Relaxed structures from a DFT study of these cases:
- a 2-atom Ag cluster on bare NiAl(110)
- a single Ag adatom on bare NiAl(110)
- a 3-atom Ag cluster on bare NiAl(110)
- a 4-atom Ag cluster on bare NiAl(110)

They can include metastable forms and reference structures, such as a clean host or a free molecule. Learned potentials proposed many of the starting structures, and made any amorphous part.

A slab (AgAl32Ni32), relaxed in r2SCAN+rVV10 with the first 32 atoms held:
65
Lattice="11.4299 0 0 -5.7149 8.0822 0 0 0 24.6" pbc="T T F"
Al 1.429 0 2
Al 4.286 0 2
Al 7.144 0 2
Al 10.001 0 2
Ni 0 2.021 2
Ni 2.858 2.021 2
Ni 5.715 2.021 2
Ni 8.572 2.021 2
Al -1.429 4.041 2
Al 1.429 4.041 2
Al 4.286 4.041 2
Al 7.144 4.041 2
Ni -2.858 6.062 2
Ni 0 6.062 2
Ni 2.858 6.062 2
Ni 5.715 6.062 2
Ni 0 0 4.021
Ni 2.858 0 4.021
Ni 5.715 0 4.021
Ni 8.572 0 4.021
Al -1.429 2.021 4.021
Al 1.429 2.021 4.021
Al 4.286 2.021 4.021
Al 7.144 2.021 4.021
Ni -2.858 4.041 4.021
Ni 0 4.041 4.021
Ni 2.858 4.041 4.021
Ni 5.715 4.041 4.021
Al -4.286 6.062 4.021
Al -1.429 6.062 4.021
Al 1.429 6.062 4.021
Al 4.286 6.062 4.021
Al 1.429 0 6.037
Al 4.266 0 6.03
Al 7.144 0 6.048
Al 10.021 0 6.03
Ni 0.008 2.028 6.008
Ni 2.85 2.027 6.009
Ni 5.712 2.009 6.03
Ni 8.575 2.009 6.029
Al -1.429 4.041 6.036
Al 1.429 4.048 6.037
Al 4.286 4.041 6.036
Al 7.143 4.035 6.037
Ni -2.865 6.055 6.009
Ni -0.003 6.074 6.029
Ni 2.861 6.074 6.03
Ni 5.723 6.055 6.009
Ni 0.019 0 7.95
Ni 2.838 0 7.95
Ni 5.643 -0.001 7.94
Ni 8.644 0.001 7.94
Ni -2.855 4.04 7.942
Ni -0.003 4.043 7.942
Ni 2.861 4.043 7.943
Ni 5.712 4.04 7.943
Al -1.411 2.028 8.137
Al 1.429 2.027 8.14
Al 4.269 2.029 8.137
Al 7.144 2.039 8.123
Al 1.428 6.043 8.123
Al -1.446 6.054 8.137
Al 4.304 6.054 8.137
Al 7.143 6.055 8.14
Ag 7.144 0 9.988

A slab (AgAl32Ni32), relaxed in RPBE with the first 32 atoms held:
65
Lattice="11.4299 0 0 -5.7149 8.0822 0 0 0 24.6" pbc="T T F"
Al 1.429 0 2
Al 4.286 0 2
Al 7.144 0 2
Al 10.001 0 2
Ni 0 2.021 2
Ni 2.858 2.021 2
Ni 5.715 2.021 2
Ni 8.572 2.021 2
Al -1.429 4.041 2
Al 1.429 4.041 2
Al 4.286 4.041 2
Al 7.144 4.041 2
Ni -2.858 6.062 2
Ni 0 6.062 2
Ni 2.858 6.062 2
Ni 5.715 6.062 2
Ni 0 0 4.021
Ni 2.858 0 4.021
Ni 5.715 0 4.021
Ni 8.572 0 4.021
Al -1.429 2.021 4.021
Al 1.429 2.021 4.021
Al 4.286 2.021 4.021
Al 7.144 2.021 4.021
Ni -2.858 4.041 4.021
Ni 0 4.041 4.021
Ni 2.858 4.041 4.021
Ni 5.715 4.041 4.021
Al -4.286 6.062 4.021
Al -1.429 6.062 4.021
Al 1.429 6.062 4.021
Al 4.286 6.062 4.021
Al 1.429 0 6.119
Al 4.268 0 6.112
Al 7.144 0 6.127
Al 10.02 0 6.111
Ni 0.008 2.028 6.07
Ni 2.85 2.028 6.07
Ni 5.712 2.009 6.095
Ni 8.575 2.009 6.095
Al -1.429 4.041 6.116
Al 1.429 4.049 6.116
Al 4.286 4.041 6.116
Al 7.144 4.033 6.116
Ni -2.866 6.055 6.07
Ni -0.003 6.074 6.095
Ni 2.86 6.074 6.095
Ni 5.723 6.055 6.07
Ni 0.02 0 8.105
Ni 2.837 0 8.105
Ni 5.648 0 8.094
Ni 8.64 0.001 8.094
Ni -2.856 4.037 8.096
Ni -0.001 4.045 8.096
Ni 2.859 4.045 8.096
Ni 5.713 4.037 8.096
Al -1.409 2.029 8.285
Al 1.429 2.029 8.29
Al 4.267 2.029 8.286
Al 7.144 2.032 8.274
Al -1.448 6.054 8.285
Al 1.429 6.051 8.274
Al 4.306 6.054 8.286
Al 7.144 6.054 8.29
Ag 7.144 0 10.242

A slab (Ag2Al32Ni32), relaxed in r2SCAN+rVV10 with the first 32 atoms held:
66
Lattice="11.4299 0 0 -5.7149 8.0822 0 0 0 24.6" pbc="T T F"
Al 1.429 0 2
Al 4.286 0 2
Al 7.144 0 2
Al 10.001 0 2
Ni 0 2.021 2
Ni 2.858 2.021 2
Ni 5.715 2.021 2
Ni 8.572 2.021 2
Al -1.429 4.041 2
Al 1.429 4.041 2
Al 4.286 4.041 2
Al 7.144 4.041 2
Ni -2.858 6.062 2
Ni 0 6.062 2
Ni 2.858 6.062 2
Ni 5.715 6.062 2
Ni 0 0 4.021
Ni 2.858 0 4.021
Ni 5.715 0 4.021
Ni 8.572 0 4.021
Al -1.429 2.021 4.021
Al 1.429 2.021 4.021
Al 4.286 2.021 4.021
Al 7.144 2.021 4.021
Ni -2.858 4.041 4.021
Ni 0 4.041 4.021
Ni 2.858 4.041 4.021
Ni 5.715 4.041 4.021
Al -4.286 6.062 4.021
Al -1.429 6.062 4.021
Al 1.429 6.062 4.021
Al 4.286 6.062 4.021
Al 1.447 0 6.028
Al 4.268 0.001 6.029
Al 7.127 0 6.037
Al 10.017 0 6.037
Ni 0.01 2.016 6.023
Ni 2.858 2.032 6.009
Ni 5.705 2.016 6.024
Ni 8.572 2.001 6.049
Al -1.43 4.035 6.033
Al 1.43 4.047 6.033
Al 4.287 4.047 6.033
Al 7.143 4.035 6.033
Ni -2.858 6.05 6.009
Ni -0.01 6.067 6.023
Ni 2.858 6.082 6.049
Ni 5.725 6.067 6.024
Ni 0.075 0.002 7.945
Ni 8.573 0.001 7.936
Ni 0 4.041 7.941
Ni 2.858 4.044 7.944
Ni 5.715 4.041 7.943
Ni 8.572 4.039 7.944
Ni -0.076 8.081 7.945
Ni 2.857 0 7.956
Al -1.408 2.049 8.121
Al 1.443 2.032 8.141
Al 4.274 2.032 8.143
Al 7.122 2.049 8.123
Al 1.408 6.034 8.121
Al 4.308 6.033 8.123
Al -4.274 6.051 8.143
Al -1.443 6.05 8.141
Ag 7.126 -0.001 10.03
Ag 4.304 8.075 10.03

A slab (Ag2Al32Ni32), relaxed in RPBE with the first 32 atoms held:
66
Lattice="11.4299 0 0 -5.7149 8.0822 0 0 0 24.6" pbc="T T F"
Al 1.429 0 2
Al 4.286 0 2
Al 7.144 0 2
Al 10.001 0 2
Ni 0 2.021 2
Ni 2.858 2.021 2
Ni 5.715 2.021 2
Ni 8.572 2.021 2
Al -1.429 4.041 2
Al 1.429 4.041 2
Al 4.286 4.041 2
Al 7.144 4.041 2
Ni -2.858 6.062 2
Ni 0 6.062 2
Ni 2.858 6.062 2
Ni 5.715 6.062 2
Ni 0 0 4.021
Ni 2.858 0 4.021
Ni 5.715 0 4.021
Ni 8.572 0 4.021
Al -1.429 2.021 4.021
Al 1.429 2.021 4.021
Al 4.286 2.021 4.021
Al 7.144 2.021 4.021
Ni -2.858 4.041 4.021
Ni 0 4.041 4.021
Ni 2.858 4.041 4.021
Ni 5.715 4.041 4.021
Al -4.286 6.062 4.021
Al -1.429 6.062 4.021
Al 1.429 6.062 4.021
Al 4.286 6.062 4.021
Al 1.446 0 6.108
Al 4.269 0 6.108
Al 7.131 0 6.119
Al 10.014 0 6.119
Ni 0.01 2.016 6.087
Ni 2.858 2.033 6.07
Ni 5.705 2.016 6.088
Ni 8.572 2.001 6.117
Al -1.429 4.034 6.111
Al 1.429 4.048 6.111
Al 4.286 4.048 6.111
Al 7.144 4.035 6.111
Ni -2.857 6.05 6.07
Ni -0.01 6.067 6.087
Ni 2.858 6.081 6.118
Ni 5.724 6.067 6.088
Ni 0.074 0.001 8.091
Ni 2.857 0 8.108
Ni 5.641 0 8.091
Ni 8.573 0.001 8.105
Ni 0 4.041 8.093
Ni 2.857 4.048 8.094
Ni 5.715 4.041 8.093
Ni 8.572 4.035 8.095
Al -1.406 2.042 8.272
Al 1.444 2.033 8.29
Al 4.272 2.033 8.29
Al 7.121 2.042 8.273
Al -4.272 6.05 8.291
Al -1.444 6.05 8.29
Al 1.406 6.041 8.272
Al 4.309 6.041 8.273
Ag 7.095 0 10.282
Ag 4.335 8.077 10.282

A slab (Ag3Al32Ni32), relaxed in r2SCAN+rVV10 with the first 32 atoms held:
67
Lattice="11.4299 0 0 -5.7149 8.0822 0 0 0 24.6" pbc="T T F"
Al 1.429 0 2
Al 4.286 0 2
Al 7.144 0 2
Al 10.001 0 2
Ni 0 2.021 2
Ni 2.858 2.021 2
Ni 5.715 2.021 2
Ni 8.572 2.021 2
Al -1.429 4.041 2
Al 1.429 4.041 2
Al 4.286 4.041 2
Al 7.144 4.041 2
Ni -2.858 6.062 2
Ni 0 6.062 2
Ni 2.858 6.062 2
Ni 5.715 6.062 2
Ni 0 0 4.021
Ni 2.858 0 4.021
Ni 5.715 0 4.021
Ni 8.572 0 4.021
Al -1.429 2.021 4.021
Al 1.429 2.021 4.021
Al 4.286 2.021 4.021
Al 7.144 2.021 4.021
Ni -2.858 4.041 4.021
Ni 0 4.041 4.021
Ni 2.858 4.041 4.021
Ni 5.715 4.041 4.021
Al -4.286 6.062 4.021
Al -1.429 6.062 4.021
Al 1.429 6.062 4.021
Al 4.286 6.062 4.021
Al 1.429 0.005 6.03
Al 4.286 0 6.03
Al 10.001 0 6.03
Ni -0.007 2.034 6.044
Ni 2.865 2.034 6.045
Ni 5.718 2.021 6.024
Ni 8.569 2.021 6.024
Al -1.442 4.042 6.036
Al 1.429 4.041 6.027
Al 4.3 4.041 6.036
Al 7.144 4.042 6.019
Ni -0.008 6.049 6.044
Ni 2.865 6.049 6.044
Ni -2.86 6.062 6.025
Ni 5.718 6.062 6.024
Al 1.428 8.077 6.03
Ni 0.003 0.001 7.942
Ni 2.854 0.001 7.942
Ni 5.719 -0.001 7.942
Ni 8.569 -0.001 7.942
Ni -0.003 4.041 7.943
Ni 2.861 4.042 7.943
Ni 5.771 4.042 7.948
Ni 8.517 4.04 7.948
Al 1.43 1.981 8.122
Al 4.304 1.988 8.127
Al 7.142 2.004 8.146
Al 9.982 1.989 8.126
Al -4.285 6.078 8.146
Al -1.447 6.095 8.127
Al 1.428 6.101 8.122
Al 4.305 6.094 8.125
Ag -1.439 4.048 10.041
Ag 4.296 4.041 10.04
Ag 1.429 4.039 10.081

A slab (Ag3Al32Ni32), relaxed in r2SCAN+rVV10 with the first 32 atoms held:
67
Lattice="11.4299 0 0 -5.7149 8.0822 0 0 0 24.6" pbc="T T F"
Al 1.429 0 2
Al 4.286 0 2
Al 7.144 0 2
Al 10.001 0 2
Ni 0 2.021 2
Ni 2.858 2.021 2
Ni 5.715 2.021 2
Ni 8.572 2.021 2
Al -1.429 4.041 2
Al 1.429 4.041 2
Al 4.286 4.041 2
Al 7.144 4.041 2
Ni -2.858 6.062 2
Ni 0 6.062 2
Ni 2.858 6.062 2
Ni 5.715 6.062 2
Ni 0 0 4.021
Ni 2.858 0 4.021
Ni 5.715 0 4.021
Ni 8.572 0 4.021
Al -1.429 2.021 4.021
Al 1.429 2.021 4.021
Al 4.286 2.021 4.021
Al 7.144 2.021 4.021
Ni -2.858 4.041 4.021
Ni 0 4.041 4.021
Ni 2.858 4.041 4.021
Ni 5.715 4.041 4.021
Al -4.286 6.062 4.021
Al -1.429 6.062 4.021
Al 1.429 6.062 4.021
Al 4.286 6.062 4.021
Al 1.423 0.006 6.034
Al 10.007 0.006 6.034
Ni 0 2.03 6.035
Ni 2.865 2.019 6.02
Ni 5.715 1.996 6.018
Ni 8.565 2.019 6.02
Al -1.447 4.036 6.035
Al 1.447 4.036 6.035
Al 4.306 4.033 6.025
Al 7.124 4.033 6.025
Ni -2.886 6.055 6.014
Ni 2.886 6.055 6.014
Ni 5.715 6.067 6.007
Al -1.433 8.073 6.037
Al 1.433 8.073 6.037
Ni 0 6.04 6.059
Ni 2.83 0.005 7.946
Ni 8.599 0.005 7.946
Ni 0 4.023 7.921
Ni 2.936 4.026 7.944
Ni 8.494 4.026 7.943
Ni 0 0.007 7.95
Ni 5.715 0.024 7.96
Ni 5.715 4.033 7.952
Al 1.446 2.008 8.135
Al 4.293 2.011 8.137
Al 7.137 2.011 8.137
Al 9.985 2.008 8.134
Al -1.496 6.08 8.063
Al 1.496 6.08 8.063
Al 4.31 6.063 8.141
Al 7.12 6.063 8.141
Ag -1.433 4.199 10.048
Ag 1.433 4.197 10.049
Ag 0.001 6.687 10.137

A slab (Ag3Al32Ni32), relaxed in r2SCAN+rVV10 with the first 32 atoms held:
67
Lattice="11.4299 0 0 -5.7149 8.0822 0 0 0 24.6" pbc="T T F"
Al 1.429 0 2
Al 4.286 0 2
Al 7.144 0 2
Al 10.001 0 2
Ni 0 2.021 2
Ni 2.858 2.021 2
Ni 5.715 2.021 2
Ni 8.572 2.021 2
Al -1.429 4.041 2
Al 1.429 4.041 2
Al 4.286 4.041 2
Al 7.144 4.041 2
Ni -2.858 6.062 2
Ni 0 6.062 2
Ni 2.858 6.062 2
Ni 5.715 6.062 2
Ni 0 0 4.021
Ni 2.858 0 4.021
Ni 5.715 0 4.021
Ni 8.572 0 4.021
Al -1.429 2.021 4.021
Al 1.429 2.021 4.021
Al 4.286 2.021 4.021
Al 7.144 2.021 4.021
Ni -2.858 4.041 4.021
Ni 0 4.041 4.021
Ni 2.858 4.041 4.021
Ni 5.715 4.041 4.021
Al -4.286 6.062 4.021
Al -1.429 6.062 4.021
Al 1.429 6.062 4.021
Al 4.286 6.062 4.021
Al 1.44 0 6.036
Al 4.276 0 6.036
Al 7.127 0 6.031
Al 10.018 0 6.031
Ni 0.008 2.018 6.019
Ni 2.858 2.029 6.012
Ni 5.707 2.018 6.019
Ni 8.572 2.008 6.035
Al -1.429 4.037 6.036
Al 1.429 4.046 6.036
Al 4.287 4.046 6.036
Al 7.143 4.037 6.036
Ni -2.858 6.054 6.012
Ni -0.008 6.065 6.019
Ni 2.858 6.074 6.035
Ni 5.723 6.065 6.019
Ni 8.572 0 7.911
Ni 0 4.041 7.941
Ni 2.857 4.047 7.943
Ni 5.715 4.041 7.941
Ni 8.573 4.036 7.943
Ni 0.038 0.001 7.955
Ni 2.858 0 7.951
Ni 5.677 0 7.955
Al -1.409 2.036 8.133
Al 1.436 2.026 8.143
Al 4.28 2.027 8.143
Al 7.123 2.036 8.135
Al 1.409 6.047 8.133
Al 4.307 6.046 8.135
Al -4.281 6.056 8.143
Al -1.436 6.056 8.143
Ag 7.151 0.003 10.09
Ag 4.279 8.077 10.09
Ag 2.858 8.077 12.34

A slab (Ag3Al32Ni32), relaxed in r2SCAN+rVV10 with the first 32 atoms held:
67
Lattice="11.4299 0 0 -5.7149 8.0822 0 0 0 24.6" pbc="T T F"
Al 1.429 0 2
Al 4.286 0 2
Al 7.144 0 2
Al 10.001 0 2
Ni 0 2.021 2
Ni 2.858 2.021 2
Ni 5.715 2.021 2
Ni 8.572 2.021 2
Al -1.429 4.041 2
Al 1.429 4.041 2
Al 4.286 4.041 2
Al 7.144 4.041 2
Ni -2.858 6.062 2
Ni 0 6.062 2
Ni 2.858 6.062 2
Ni 5.715 6.062 2
Ni 0 0 4.021
Ni 2.858 0 4.021
Ni 5.715 0 4.021
Ni 8.572 0 4.021
Al -1.429 2.021 4.021
Al 1.429 2.021 4.021
Al 4.286 2.021 4.021
Al 7.144 2.021 4.021
Ni -2.858 4.041 4.021
Ni 0 4.041 4.021
Ni 2.858 4.041 4.021
Ni 5.715 4.041 4.021
Al -4.286 6.062 4.021
Al -1.429 6.062 4.021
Al 1.429 6.062 4.021
Al 4.286 6.062 4.021
Al 7.144 0 6.031
Ni 0.012 2.021 6.009
Ni 2.845 2.021 6.009
Ni 5.695 2.021 6.023
Ni 8.592 2.021 6.023
Al -1.414 4.044 6.036
Al 1.429 4.047 6.041
Al 4.271 4.045 6.035
Al 7.144 4.042 6.031
Ni -2.864 6.051 6.024
Ni 0.007 6.073 6.024
Ni 2.851 6.073 6.026
Ni 5.722 6.051 6.025
Al -4.286 8.077 6.041
Al -1.444 8.08 6.036
Al 4.302 8.079 6.035
Ni -2.824 4.055 7.941
Ni 5.68 4.054 7.938
Ni -0.033 8.069 7.941
Ni 2.892 8.069 7.938
Al 7.144 2.021 8.011
Ni 0.016 4.048 7.953
Ni 2.842 4.048 7.953
Ni -5.699 8.076 7.953
Ni -2.873 8.076 7.953
Al -1.407 2.02 8.138
Al 1.429 2.021 8.144
Al 4.265 2.022 8.138
Al -1.429 6.062 8.14
Al 4.286 6.062 8.143
Al 7.142 6.046 8.175
Al 1.43 6.077 8.175
Ag 7.154 0.485 10.079
Ag 7.133 3.558 10.079
Ag 7.142 2.022 12.249

A slab (Ag3Al32Ni32), relaxed in RPBE with the first 32 atoms held:
67
Lattice="11.4299 0 0 -5.7149 8.0822 0 0 0 24.6" pbc="T T F"
Al 1.429 0 2
Al 4.286 0 2
Al 7.144 0 2
Al 10.001 0 2
Ni 0 2.021 2
Ni 2.858 2.021 2
Ni 5.715 2.021 2
Ni 8.572 2.021 2
Al -1.429 4.041 2
Al 1.429 4.041 2
Al 4.286 4.041 2
Al 7.144 4.041 2
Ni -2.858 6.062 2
Ni 0 6.062 2
Ni 2.858 6.062 2
Ni 5.715 6.062 2
Ni 0 0 4.021
Ni 2.858 0 4.021
Ni 5.715 0 4.021
Ni 8.572 0 4.021
Al -1.429 2.021 4.021
Al 1.429 2.021 4.021
Al 4.286 2.021 4.021
Al 7.144 2.021 4.021
Ni -2.858 4.041 4.021
Ni 0 4.041 4.021
Ni 2.858 4.041 4.021
Ni 5.715 4.041 4.021
Al -4.286 6.062 4.021
Al -1.429 6.062 4.021
Al 1.429 6.062 4.021
Al 4.286 6.062 4.021
Al 1.429 0.006 6.107
Al 4.286 0 6.106
Al 10.001 0 6.106
Ni -0.007 2.034 6.111
Ni 2.865 2.034 6.111
Ni 5.717 2.021 6.087
Ni 8.57 2.021 6.087
Al -1.439 4.041 6.115
Al 1.429 4.041 6.114
Al 4.296 4.041 6.115
Al 7.144 4.042 6.093
Ni -0.007 6.049 6.111
Ni 2.864 6.049 6.111
Ni -2.859 6.062 6.087
Ni 5.717 6.062 6.087
Al 1.429 8.076 6.107
Ni 0.001 0.004 8.091
Ni 2.856 0.004 8.091
Ni -0.01 4.041 8.11
Ni 2.867 4.042 8.11
Ni 5.77 4.042 8.087
Ni 8.517 4.041 8.087
Ni 0.002 8.079 8.091
Ni 2.856 8.079 8.091
Al 1.429 1.99 8.272
Al 4.307 1.994 8.276
Al 7.144 2.003 8.293
Al 9.98 1.994 8.276
Al -4.286 6.079 8.293
Al -1.449 6.089 8.276
Al 1.429 6.093 8.272
Al 4.307 6.088 8.276
Ag -1.492 4.046 10.289
Ag 1.429 4.04 10.332
Ag 4.35 4.041 10.289

A slab (Ag3Al32Ni32), relaxed in RPBE with the first 32 atoms held:
67
Lattice="11.4299 0 0 -5.7149 8.0822 0 0 0 24.6" pbc="T T F"
Al 1.429 0 2
Al 4.286 0 2
Al 7.144 0 2
Al 10.001 0 2
Ni 0 2.021 2
Ni 2.858 2.021 2
Ni 5.715 2.021 2
Ni 8.572 2.021 2
Al -1.429 4.041 2
Al 1.429 4.041 2
Al 4.286 4.041 2
Al 7.144 4.041 2
Ni -2.858 6.062 2
Ni 0 6.062 2
Ni 2.858 6.062 2
Ni 5.715 6.062 2
Ni 0 0 4.021
Ni 2.858 0 4.021
Ni 5.715 0 4.021
Ni 8.572 0 4.021
Al -1.429 2.021 4.021
Al 1.429 2.021 4.021
Al 4.286 2.021 4.021
Al 7.144 2.021 4.021
Ni -2.858 4.041 4.021
Ni 0 4.041 4.021
Ni 2.858 4.041 4.021
Ni 5.715 4.041 4.021
Al -4.286 6.062 4.021
Al -1.429 6.062 4.021
Al 1.429 6.062 4.021
Al 4.286 6.062 4.021
Al 1.439 0 6.116
Al 4.276 0 6.116
Al 7.129 0 6.112
Al 10.016 0 6.112
Ni 0.007 2.017 6.084
Ni 2.858 2.029 6.073
Ni 5.708 2.017 6.084
Ni 8.572 2.008 6.102
Al -1.428 4.036 6.115
Al 1.428 4.046 6.114
Al 4.287 4.046 6.115
Al 7.143 4.036 6.115
Ni -2.857 6.054 6.073
Ni -0.007 6.065 6.084
Ni 2.858 6.074 6.102
Ni 5.722 6.066 6.084
Ni 0.037 0.001 8.107
Ni 2.858 0 8.103
Ni 5.678 0 8.107
Ni 8.572 0 8.072
Ni 0 4.041 8.094
Ni 2.857 4.05 8.093
Ni 5.715 4.041 8.094
Ni 8.572 4.033 8.093
Al -1.409 2.031 8.288
Al 1.437 2.027 8.29
Al 4.279 2.027 8.291
Al 7.123 2.031 8.288
Al -4.278 6.056 8.291
Al -1.437 6.056 8.291
Al 1.408 6.052 8.288
Al 4.307 6.052 8.288
Ag 7.127 0.002 10.348
Ag 4.303 8.079 10.348
Ag 2.857 8.08 12.689

A slab (Ag4Al32Ni32), relaxed in r2SCAN+rVV10 with the first 32 atoms held:
68
Lattice="11.4299 0 0 -5.7149 8.0822 0 0 0 24.6" pbc="T T F"
Al 1.429 0 2
Al 4.286 0 2
Al 7.144 0 2
Al 10.001 0 2
Ni 0 2.021 2
Ni 2.858 2.021 2
Ni 5.715 2.021 2
Ni 8.572 2.021 2
Al -1.429 4.041 2
Al 1.429 4.041 2
Al 4.286 4.041 2
Al 7.144 4.041 2
Ni -2.858 6.062 2
Ni 0 6.062 2
Ni 2.858 6.062 2
Ni 5.715 6.062 2
Ni 0 0 4.021
Ni 2.858 0 4.021
Ni 5.715 0 4.021
Ni 8.572 0 4.021
Al -1.429 2.021 4.021
Al 1.429 2.021 4.021
Al 4.286 2.021 4.021
Al 7.144 2.021 4.021
Ni -2.858 4.041 4.021
Ni 0 4.041 4.021
Ni 2.858 4.041 4.021
Ni 5.715 4.041 4.021
Al -4.286 6.062 4.021
Al -1.429 6.062 4.021
Al 1.429 6.062 4.021
Al 4.286 6.062 4.021
Ni -0.041 2.021 6.013
Ni 5.756 2.021 6.013
Ni 8.572 2.021 6.011
Al 1.412 4.045 6.031
Al 4.303 4.045 6.031
Al -1.444 4.051 6.035
Al 7.159 4.051 6.035
Ni 2.857 6.041 6.035
Ni -2.857 6.083 6.035
Ni 0 6.062 6.034
Ni 5.715 6.062 6.035
Al -4.303 8.079 6.031
Al -1.412 8.079 6.032
Al 1.444 8.073 6.035
Al 4.271 8.073 6.034
Ni 2.858 2.021 6.053
Ni 2.858 4.069 7.942
Ni -2.858 8.056 7.942
Al 1.378 2.021 7.987
Al 4.337 2.021 7.988
Ni -2.857 4.049 7.963
Ni -0.061 4.056 7.959
Ni 5.776 4.056 7.961
Ni 0.061 8.068 7.96
Ni 2.857 8.075 7.963
Ni 5.654 8.068 7.96
Al -1.424 6.061 8.147
Al 1.424 6.063 8.147
Al 4.291 6.063 8.146
Al 7.139 6.062 8.147
Al 7.167 2.021 8.152
Al 9.979 2.021 8.152
Ag 1.432 0.476 10.062
Ag 4.282 0.471 10.061
Ag 1.432 3.569 10.06
Ag 4.282 3.569 10.062

A slab (Ag4Al32Ni32), relaxed in r2SCAN+rVV10 with the first 32 atoms held:
68
Lattice="11.4299 0 0 -5.7149 8.0822 0 0 0 24.6" pbc="T T F"
Al 1.429 0 2
Al 4.286 0 2
Al 7.144 0 2
Al 10.001 0 2
Ni 0 2.021 2
Ni 2.858 2.021 2
Ni 5.715 2.021 2
Ni 8.572 2.021 2
Al -1.429 4.041 2
Al 1.429 4.041 2
Al 4.286 4.041 2
Al 7.144 4.041 2
Ni -2.858 6.062 2
Ni 0 6.062 2
Ni 2.858 6.062 2
Ni 5.715 6.062 2
Ni 0 0 4.021
Ni 2.858 0 4.021
Ni 5.715 0 4.021
Ni 8.572 0 4.021
Al -1.429 2.021 4.021
Al 1.429 2.021 4.021
Al 4.286 2.021 4.021
Al 7.144 2.021 4.021
Ni -2.858 4.041 4.021
Ni 0 4.041 4.021
Ni 2.858 4.041 4.021
Ni 5.715 4.041 4.021
Al -4.286 6.062 4.021
Al -1.429 6.062 4.021
Al 1.429 6.062 4.021
Al 4.286 6.062 4.021
Al 1.41 0.011 6.029
Al 4.269 0 6.032
Al 7.162 0.001 6.029
Al 10.018 0.011 6.03
Ni -0.001 2.046 6.037
Ni 2.858 2.02 6.033
Ni 5.716 1.995 6.037
Ni 8.573 2.022 6.033
Al -1.447 4.042 6.031
Al 1.446 4.041 6.03
Al 4.304 4.031 6.03
Al 7.126 4.031 6.03
Ni -2.896 6.063 6.019
Ni 2.898 6.061 6.017
Ni 5.715 6.062 6.01
Ni -0.002 6.062 6.061
Ni 5.72 0.02 7.935
Ni 0.002 4.022 7.935
Ni -0.001 0.01 7.959
Ni 2.786 0.013 7.953
Ni 8.64 0.013 7.953
Ni 2.927 4.027 7.954
Ni 5.714 4.032 7.96
Ni 8.502 4.031 7.952
Al -1.481 6.063 8.018
Al 1.481 6.061 8.007
Al 1.433 2.021 8.14
Al 4.282 2.02 8.14
Al 7.151 2.022 8.142
Al 9.994 2.021 8.142
Al 4.312 6.063 8.151
Al 7.117 6.061 8.151
Ag -1.431 4.399 10.048
Ag -1.428 7.732 10.049
Ag 1.43 4.435 10.054
Ag 1.433 7.682 10.054

A slab (Ag4Al32Ni32), relaxed in r2SCAN+rVV10 with the first 32 atoms held:
68
Lattice="11.4299 0 0 -5.7149 8.0822 0 0 0 24.6" pbc="T T F"
Al 1.429 0 2
Al 4.286 0 2
Al 7.144 0 2
Al 10.001 0 2
Ni 0 2.021 2
Ni 2.858 2.021 2
Ni 5.715 2.021 2
Ni 8.572 2.021 2
Al -1.429 4.041 2
Al 1.429 4.041 2
Al 4.286 4.041 2
Al 7.144 4.041 2
Ni -2.858 6.062 2
Ni 0 6.062 2
Ni 2.858 6.062 2
Ni 5.715 6.062 2
Ni 0 0 4.021
Ni 2.858 0 4.021
Ni 5.715 0 4.021
Ni 8.572 0 4.021
Al -1.429 2.021 4.021
Al 1.429 2.021 4.021
Al 4.286 2.021 4.021
Al 7.144 2.021 4.021
Ni -2.858 4.041 4.021
Ni 0 4.041 4.021
Ni 2.858 4.041 4.021
Ni 5.715 4.041 4.021
Al -4.286 6.062 4.021
Al -1.429 6.062 4.021
Al 1.429 6.062 4.021
Al 4.286 6.062 4.021
Al 1.452 0.009 6.026
Al 4.3 0.011 6.034
Al 7.13 0.012 6.034
Al 9.977 0.009 6.024
Ni 0 2.017 6.03
Ni 2.862 2.027 6.029
Ni 8.568 2.026 6.03
Ni 5.715 2.053 6.029
Al -1.425 4.04 6.039
Al 1.424 4.041 6.04
Al 4.284 4.055 6.04
Al 7.147 4.054 6.04
Ni -2.836 6.069 6.018
Ni 0 6.063 6.01
Ni 2.835 6.069 6.019
Ni 5.716 6.085 6.037
Ni -0.002 0.037 7.885
Ni 2.908 0.02 7.958
Ni 5.715 0.012 7.956
Ni 8.523 0.019 7.958
Ni -2.833 4.043 7.951
Ni 0 4.044 7.955
Ni 2.834 4.042 7.951
Ni 5.715 4.026 7.97
Al 4.292 2.033 8.144
Al 7.14 2.032 8.144
Al -4.242 6.056 8.072
Al -1.413 6.069 8.144
Al 1.413 6.07 8.144
Al 4.243 6.057 8.07
Al 1.439 2.033 8.155
Al 9.989 2.034 8.159
Ag -4.289 7.93 10.082
Ag 4.284 7.934 10.083
Ag 5.717 5.366 10.179
Ag 5.711 7.103 12.259
